Relaxed surfaces of W2AlB2 (Cmmm)

Miller indices refer to the conventional cell with roughly a = 3.1 Å, b = 11.6 Å, c = 3.1 Å. A slab's termination, or an adsorbate's site, needn't be the most stable one. Unless it was free, the lattice is the bulk crystal's, which may come from another functional.

A (010) slab (6 Al, 12 B and 12 W atoms), relaxed in PBEsol:
30
Lattice="3.0697 0 0 0 6.2271 0 0 0 32.0146" pbc="T T F"
Al 1.535 1.557 7.479
W 0 3.127 9.049
W 0 6.214 9.049
B 1.535 4.67 9.73
B 1.535 1.557 9.762
B 0 1.557 10.741
B 0 4.67 10.784
W 1.535 3.117 11.479
W 1.535 6.224 11.479
Al 0 1.557 13.129
Al 0 4.67 13.136
W 1.535 0 14.781
W 1.535 3.114 14.781
B 0 1.557 15.498
B 0 4.67 15.5
B 1.535 1.557 16.515
B 1.535 4.67 16.516
W 0 0 17.233
W 0 3.113 17.233
Al 1.535 1.557 18.879
Al 1.535 4.67 18.886
W 0 0.003 20.535
W 0 3.11 20.535
B 1.535 1.557 21.23
B 1.535 4.67 21.273
B 0 1.557 22.285
B 0 4.67 22.253
W 1.535 0.013 22.966
W 1.535 3.1 22.966
Al 0 4.67 24.536

A (010) slab (3 Al, 6 B and 6 W atoms), relaxed in PBEsol with the first 5 atoms held:
15
Lattice="3.0697 0 0 0 3.1136 0 0 0 30.3616" pbc="T T F"
W 1.535 0 13.128
B 0 1.557 13.843
B 1.535 1.557 14.865
W 0 0 15.58
Al 1.535 1.557 17.233
W 0 0 7.451
B 1.535 1.557 8.04
B 0 1.557 9.103
W 1.535 0 9.826
Al 0 1.557 11.476
W 0 0 18.892
B 1.535 1.557 19.593
B 0 1.557 20.606
W 1.535 0 21.346
Al 0 1.557 22.978

A (130) slab (6 Al, 12 B and 12 W atoms), relaxed in PBEsol:
30
Lattice="3.1136 0 0 0 7.3729 0 0 0 28.5642" pbc="T T F"
B 1.557 4.767 7.533
Al 1.557 0.957 8.186
W 0 3.281 8.166
W 0 6.046 8.444
B 1.557 4.606 9.294
B 1.557 2.809 9.791
W 0 1.297 10.511
Al 1.557 6.434 10.677
W 0 4.172 10.861
B 1.557 2.635 11.609
B 1.557 0.885 12.163
W 0 6.743 12.916
Al 1.557 4.495 13.099
W 0 2.241 13.242
B 1.557 0.73 14.003
B 1.557 6.348 14.561
W 0 4.836 15.323
Al 1.557 2.582 15.465
W 0 0.334 15.649
B 1.557 6.192 16.402
B 1.557 4.442 16.956
W 0 2.905 17.703
Al 1.557 0.643 17.887
W 0 5.78 18.053
B 1.557 4.269 18.773
B 1.557 2.471 19.27
W 0 1.032 20.121
W 0 3.796 20.398
Al 1.557 6.121 20.378
B 1.557 2.31 21.031

A (041) slab (6 Al, 12 B and 12 W atoms), relaxed in PBEsol:
30
Lattice="3.0697 0 0 -1.5349 8.4814 0 0 0 26.0597" pbc="T T F"
B 0 1.036 7.459
Al 0 4.948 7.547
B 1.535 0.354 7.622
W 1.535 7.224 7.818
W 1.535 2.644 7.911
B 0 3.447 9.455
W 0 1.135 9.745
W 1.535 5.109 9.941
Al 0 7.413 9.953
B 1.535 2.737 10.202
B 0 5.734 11.572
W 0 3.433 11.765
Al 1.535 1.173 12.008
W 1.535 7.366 12.158
B 1.535 5.047 12.32
B 0 8.006 13.74
W 0 5.687 13.902
Al 1.535 3.399 14.052
W 0 1.139 14.294
B 1.535 7.32 14.487
B 1.535 1.835 15.857
Al 1.535 5.641 16.107
W 0 7.944 16.119
W 0 3.437 16.314
B 0 1.126 16.605
W 1.535 1.928 18.149
W 0 5.83 18.242
B 1.535 4.218 18.438
Al 1.535 8.105 18.513
B 0 3.536 18.601

A (111) slab (6 Al, 12 B and 12 W atoms), relaxed in PBEsol:
30
Lattice="4.3724 0 0 1.0776 5.861 0 0 0 26.3613" pbc="T T F"
B 1.104 3.918 7.435
Al 4.334 0.434 7.599
W 3.211 4.733 7.663
W 2.154 1.983 8.147
B 4.34 2.779 8.088
B 3.275 3.552 9.509
W 1.084 4.239 9.688
Al 3.277 5.851 10.038
W 4.388 1.644 10.252
B 2.203 2.316 10.367
B 1.113 3.111 11.66
W 3.288 3.814 11.792
Al 1.104 5.458 12.113
W 2.222 1.225 12.42
B 4.405 1.917 12.535
B 3.324 2.722 13.826
W 1.135 3.413 13.941
Al 3.331 5.041 14.248
W 4.441 0.824 14.569
B 2.244 1.527 14.702
B 1.154 2.322 15.994
W 3.341 2.994 16.109
Al 1.158 4.648 16.323
W 2.273 0.399 16.673
B 4.455 1.086 16.853
W 1.203 2.655 18.214
B 3.389 1.859 18.274
W 1.224 5.766 18.699
Al 3.395 4.204 18.762
B 2.253 0.72 18.927
